RbHg4P3 (R-3m)

RbHg4P3 was built from RbZn4P3 (R-3m; itself a constructed crystal) by replacing Zn by Hg.

The geometry is from r2SCAN (VASP, 450 eV cutoff) under symmetry constraints. Single-point runs followed with the hybrid HSE06 (VASP). Values from PBEsol (VASP) and the machine-learned potential MACE-MPA-0 follow a separate relaxation.

Computing times, on virtual CPUs of a shared Intel Xeon server
Method | k-points | One run
r2SCAN (VASP) | 11×11×11 | 4.9 min on 16 CPUs
PBEsol (VASP) | 11×11×11 | 2.6 min on 4 CPUs
mBEEF (VASP) | 11×11×11 | 6.4 min on 8 CPUs
HSE06 (VASP) | 10×10×10 | 4.2 h on 16 CPUs
MACE-MPA-0 | n/a | under 1 s on 1 CPU
One run is the wall time to compute the 8-atom cell from scratch, at fixed geometry with those k-points, plus any analysis of its bands, orbitals and charges, which differs between methods. HSE06 (VASP) takes its exact exchange from every second k-point along each axis.

A machine-learned potential finds that this structure, once disturbed, distorts and gains at least 55 meV per atom. The formation energy's elemental references include orthorhombic P. HSE06 tends to make a metal's bands too wide and its moments too large, so a GGA is often nearer to measurement. The density of states is a broadened average over interpolated bands, and can be 20% or more from the value at the Fermi level itself.

Formation energy (eV/atom): r2SCAN gives 0.026, PBEsol gives 0.028, MACE-MPA-0 gives 0.050
Volume per atom (Å³): r2SCAN gives 26.26, PBEsol gives 25.43, MACE-MPA-0 gives 27.21
Bulk modulus (GPa): MACE-MPA-0 gives 33
Density of states at E_F (states/eV per atom): r2SCAN gives 0.12, HSE06 gives 0.05, PBEsol gives 0.15

It has no band gap in r2SCAN, and the states at the Fermi level are mainly P p and Hg s. It has none in HSE06 either.

At 0 K, MACE-MPA-0 finds it unstable, with imaginary vibration at the zone centre (down to 27i cm⁻¹). In r2SCAN it is unstable against its elements.

data_RbHg4P3
_symmetry_space_group_name_H-M 'R-3m'
_symmetry_Int_Tables_number 166
_cell_length_a 4.371
_cell_length_b 4.371
_cell_length_c 38.098
_cell_angle_alpha 90
_cell_angle_beta 90
_cell_angle_gamma 120
loop_
_atom_site_label
_atom_site_fract_x
_atom_site_fract_y
_atom_site_fract_z
P1 0 0 0.5
P2 0 0 0.2668
Hg1 0 0 0.1979
Hg2 0 0 0.4034
Rb1 0 0 0